Relaxed structures: Ba2Zr6O13

One point defect at a time was put into Ba2Zr6O13: O vacancy (site 1 of 7); Ba vacancy; Li interstitial. The perfect cell has 42 atoms. Its lattice was held, and the atoms relaxed.

Ba2Zr6O13 (C2/m), relaxed in r2SCAN:
{"group": "C2/m", "cell": {"a": 15.772, "b": 4.173, "c": 9.808, "beta": 97.01}, "sites": [["Ba", "4i", 0.048, 0.5, 0.7829], ["O", "2a", 0, 0, 0], ["O", "4i", 0.066, 0, 0.302], ["O", "4i", 0.12, 0.5, 0.1223], ["O", "4i", 0.1287, 0, 0.6305], ["O", "4i", 0.1687, 0, 0.919], ["O", "4i", 0.2001, 0.5, 0.4328], ["O", "4i", 0.2391, 0, 0.2571], ["Zr", "4i", 0.1206, 0, 0.1034], ["Zr", "4i", 0.1648, 0, 0.4468], ["Zr", "4i", 0.2466, 0, 0.7769]]}

Ba2Zr6O13 (C2/m), relaxed in PBEsol:
{"group": "C2/m", "cell": {"a": 15.638, "b": 4.147, "c": 9.761, "beta": 96.91}, "sites": [["Ba", "4i", 0.0477, 0.5, 0.7847], ["O", "2a", 0, 0, 0], ["O", "4i", 0.0649, 0, 0.3021], ["O", "4i", 0.1195, 0.5, 0.1246], ["O", "4i", 0.1281, 0, 0.6315], ["O", "4i", 0.169, 0, 0.9198], ["O", "4i", 0.1998, 0.5, 0.4334], ["O", "4i", 0.2398, 0, 0.2583], ["Zr", "4i", 0.1207, 0, 0.1047], ["Zr", "4i", 0.1646, 0, 0.447], ["Zr", "4i", 0.2463, 0, 0.7758]]}

A neutral O vacancy (site 1 of 7) in Ba2Zr6O13 (C2/m), 42-atom cell, relaxed in r2SCAN:
{"group": "P-1", "cell": {"a": 8.157, "b": 8.345, "c": 10.658, "alpha": 66.95, "beta": 77.96, "gamma": 75.18}, "sites": [["Ba", "2i", 0.0807, 0.1078, 0.2322], ["Ba", "2i", 0.0807, 0.6147, 0.2339], ["O", "1c", 0, 0.5, 0], ["O", "2i", 0.1344, 0.1142, 0.7036], ["O", "2i", 0.1362, 0.6201, 0.7017], ["O", "2i", 0.2459, 0.2541, 0.877], ["O", "2i", 0.2523, 0.755, 0.379], ["O", "2i", 0.2551, 0.251, 0.3767], ["O", "2i", 0.266, 0.7453, 0.877], ["O", "2i", 0.2779, 0.8595, 0.1093], ["O", "2i", 0.3273, 0.3715, 0.0873], ["O", "2i", 0.4024, 0.864, 0.5695], ["O", "2i", 0.4025, 0.3639, 0.5722], ["O", "2i", 0.4802, 0.5032, 0.7532], ["O", "2i", 0.4852, 0.0078, 0.737], ["Zr", "2i", 0.2397, 0.4891, 0.9013], ["Zr", "2i", 0.262, 0.9846, 0.9096], ["Zr", "2i", 0.3315, 0.137, 0.5619], ["Zr", "2i", 0.3338, 0.6381, 0.5566], ["Zr", "2i", 0.4792, 0.2651, 0.2305], ["Zr", "2i", 0.4795, 0.7776, 0.2155]]}

A neutral O vacancy (site 1 of 7) in Ba2Zr6O13 (C2/m), 42-atom cell, relaxed in PBEsol:
{"group": "P-1", "cell": {"a": 8.089, "b": 8.293, "c": 10.605, "alpha": 66.98, "beta": 78.04, "gamma": 75.15}, "sites": [["Ba", "2i", 0.0766, 0.1075, 0.2331], ["Ba", "2i", 0.0817, 0.6104, 0.2315], ["O", "1c", 0, 0.5, 0], ["O", "2i", 0.1348, 0.115, 0.7061], ["O", "2i", 0.1354, 0.6186, 0.7029], ["O", "2i", 0.25, 0.7518, 0.3793], ["O", "2i", 0.2513, 0.2512, 0.8793], ["O", "2i", 0.2535, 0.249, 0.3773], ["O", "2i", 0.2587, 0.749, 0.8763], ["O", "2i", 0.2685, 0.8663, 0.1104], ["O", "2i", 0.3211, 0.386, 0.0907], ["O", "2i", 0.4012, 0.8641, 0.5705], ["O", "2i", 0.4033, 0.3642, 0.5723], ["O", "2i", 0.4829, 0.5022, 0.7521], ["O", "2i", 0.4907, 0.0108, 0.7358], ["Zr", "2i", 0.242, 0.4894, 0.9018], ["Zr", "2i", 0.2676, 0.9835, 0.9081], ["Zr", "2i", 0.3318, 0.1378, 0.5618], ["Zr", "2i", 0.3341, 0.6374, 0.5574], ["Zr", "2i", 0.4741, 0.7757, 0.2171], ["Zr", "2i", 0.4805, 0.2634, 0.2291]]}

A neutral Ba vacancy in Ba2Zr6O13 (C2/m), 42-atom cell, relaxed in r2SCAN:
41
Lattice="-7.8856 2.0863 -0.0561 0 8.345 0 1.266 4.1725 -9.7257" pbc="T T T"
O -6.61 10.759 -9.779
O -1.525 8.57 -8.988
O -1.482 12.252 -8.946
Zr -5.004 6.279 -8.787
Zr -4.963 10.431 -8.755
O -4.616 8.354 -8.569
O -4.542 12.526 -8.609
Zr -2.731 4.192 -7.499
Zr -2.743 8.333 -7.514
Ba 0.191 10.419 -7.539
O -3.172 6.267 -7.341
O -3.228 10.427 -7.331
O -5.902 6.072 -6.892
O -5.908 10.612 -6.867
O -1.273 3.945 -6.074
O -1.298 8.561 -6.092
O -4.025 8.334 -5.552
O -3.961 4.175 -5.536
Zr -4.589 6.242 -5.452
Zr -4.6 10.439 -5.419
Zr -2.051 4.16 -4.283
O -2.627 6.253 -4.262
Zr -2.097 8.347 -4.31
O -2.658 10.427 -4.165
O -5.4 6.182 -3.671
O -5.422 10.453 -3.642
O -0.634 4.149 -2.915
O -0.709 8.361 -2.933
O -3.403 4.192 -2.469
O -3.528 8.308 -2.515
Ba -6.849 4.109 -2.303
Zr -3.804 6.262 -2.197
Ba -6.912 8.371 -2.195
Zr -3.721 2.067 -2.134
O -1.858 6.239 -1.348
O -1.683 2.116 -1.174
Zr -1.745 4.159 -0.975
Zr -1.852 8.366 -1.005
O -5.134 2.136 -0.781
O -5.221 6.213 -0.847
O -7.848 10.274 -0.172

A neutral Ba vacancy in Ba2Zr6O13 (C2/m), 42-atom cell, relaxed in PBEsol:
41
Lattice="-7.8185 2.0732 -0.0606 0 8.293 0 1.2493 4.1465 -9.6802" pbc="T T T"
O -6.568 10.68 -9.738
O -1.52 8.551 -8.946
O -1.475 12.149 -8.916
Zr -4.964 6.236 -8.735
Zr -4.929 10.364 -8.71
O -4.515 12.446 -8.575
O -4.592 8.3 -8.52
Zr -2.711 4.163 -7.462
Zr -2.727 8.283 -7.471
Ba 0.183 10.349 -7.516
O -3.142 6.227 -7.305
O -3.209 10.364 -7.284
O -5.866 6.026 -6.857
O -5.879 10.554 -6.835
O -1.248 3.913 -6.058
O -1.275 8.519 -6.068
O -3.928 4.151 -5.514
O -4.002 8.286 -5.523
Zr -4.553 6.204 -5.42
Zr -4.565 10.379 -5.4
Zr -2.027 4.136 -4.27
Zr -2.076 8.301 -4.292
O -2.597 6.217 -4.248
O -2.631 10.367 -4.162
O -5.364 6.149 -3.646
O -5.378 10.41 -3.616
O -0.616 4.11 -2.9
O -0.685 8.311 -2.921
O -3.387 4.159 -2.484
O -3.503 8.274 -2.508
Ba -6.807 4.087 -2.279
Zr -3.706 2.063 -2.154
Zr -3.766 6.226 -2.185
Ba -6.868 8.303 -2.151
O -1.792 6.198 -1.372
O -1.697 2.091 -1.188
Zr -1.749 4.14 -0.982
Zr -1.83 8.294 -1.012
O -5.078 2.124 -0.771
O -5.18 6.169 -0.841
O -7.782 10.203 -0.183

A neutral Li interstitial in Ba2Zr6O13 (C2/m), 42-atom cell, relaxed in r2SCAN:
{"group": "P-1", "cell": {"a": 8.157, "b": 8.345, "c": 10.658, "alpha": 66.95, "beta": 77.96, "gamma": 75.18}, "sites": [["Ba", "2i", 0.3982, 0.6222, 0.7968], ["Ba", "2i", 0.3988, 0.1322, 0.7959], ["Li", "1f", 0.5, 0, 0.5], ["O", "2i", 0.0141, 0.7397, 0.2619], ["O", "2i", 0.0233, 0.2414, 0.2573], ["O", "2i", 0.0981, 0.3859, 0.4315], ["O", "2i", 0.0981, 0.8838, 0.4313], ["O", "2i", 0.1618, 0.3723, 0.9238], ["O", "2i", 0.1643, 0.8754, 0.917], ["O", "2i", 0.2438, 0.4998, 0.6321], ["O", "2i", 0.2595, 0.0019, 0.1201], ["O", "2i", 0.2619, 0.4984, 0.1191], ["O", "2i", 0.2631, 0.9998, 0.6183], ["O", "2i", 0.3668, 0.6331, 0.3007], ["O", "2i", 0.375, 0.1244, 0.3138], ["O", "2i", 0.4985, 0.7524, 0.9989], ["Zr", "2i", 0.0068, 0.9871, 0.7771], ["Zr", "2i", 0.007, 0.4811, 0.7797], ["Zr", "2i", 0.1603, 0.1146, 0.4451], ["Zr", "2i", 0.1722, 0.6059, 0.4484], ["Zr", "2i", 0.2521, 0.7591, 0.1069], ["Zr", "2i", 0.2623, 0.2557, 0.1067]]}

A neutral Li interstitial in Ba2Zr6O13 (C2/m), 42-atom cell, relaxed in PBEsol:
{"group": "P-1", "cell": {"a": 8.089, "b": 8.293, "c": 10.605, "alpha": 66.98, "beta": 78.04, "gamma": 75.15}, "sites": [["Ba", "2i", 0.3975, 0.6202, 0.7997], ["Ba", "2i", 0.3983, 0.1314, 0.7991], ["Li", "1f", 0.5, 0, 0.5], ["O", "2i", 0.0128, 0.7406, 0.2613], ["O", "2i", 0.0178, 0.2413, 0.2595], ["O", "2i", 0.0985, 0.3858, 0.4318], ["O", "2i", 0.1008, 0.8826, 0.4317], ["O", "2i", 0.1602, 0.3716, 0.9255], ["O", "2i", 0.1619, 0.8754, 0.9191], ["O", "2i", 0.2453, 0.4981, 0.6331], ["O", "2i", 0.2581, 0.0003, 0.1226], ["O", "2i", 0.2615, 0.9989, 0.6206], ["O", "2i", 0.2635, 0.4982, 0.1199], ["O", "2i", 0.3694, 0.6316, 0.301], ["O", "2i", 0.3768, 0.1243, 0.3141], ["O", "2i", 0.4988, 0.754, 0.9989], ["Zr", "2i", 0.0082, 0.4818, 0.7787], ["Zr", "2i", 0.0096, 0.9873, 0.7742], ["Zr", "2i", 0.1593, 0.1148, 0.445], ["Zr", "2i", 0.1728, 0.6057, 0.4484], ["Zr", "2i", 0.254, 0.7582, 0.1077], ["Zr", "2i", 0.2614, 0.2545, 0.1098]]}
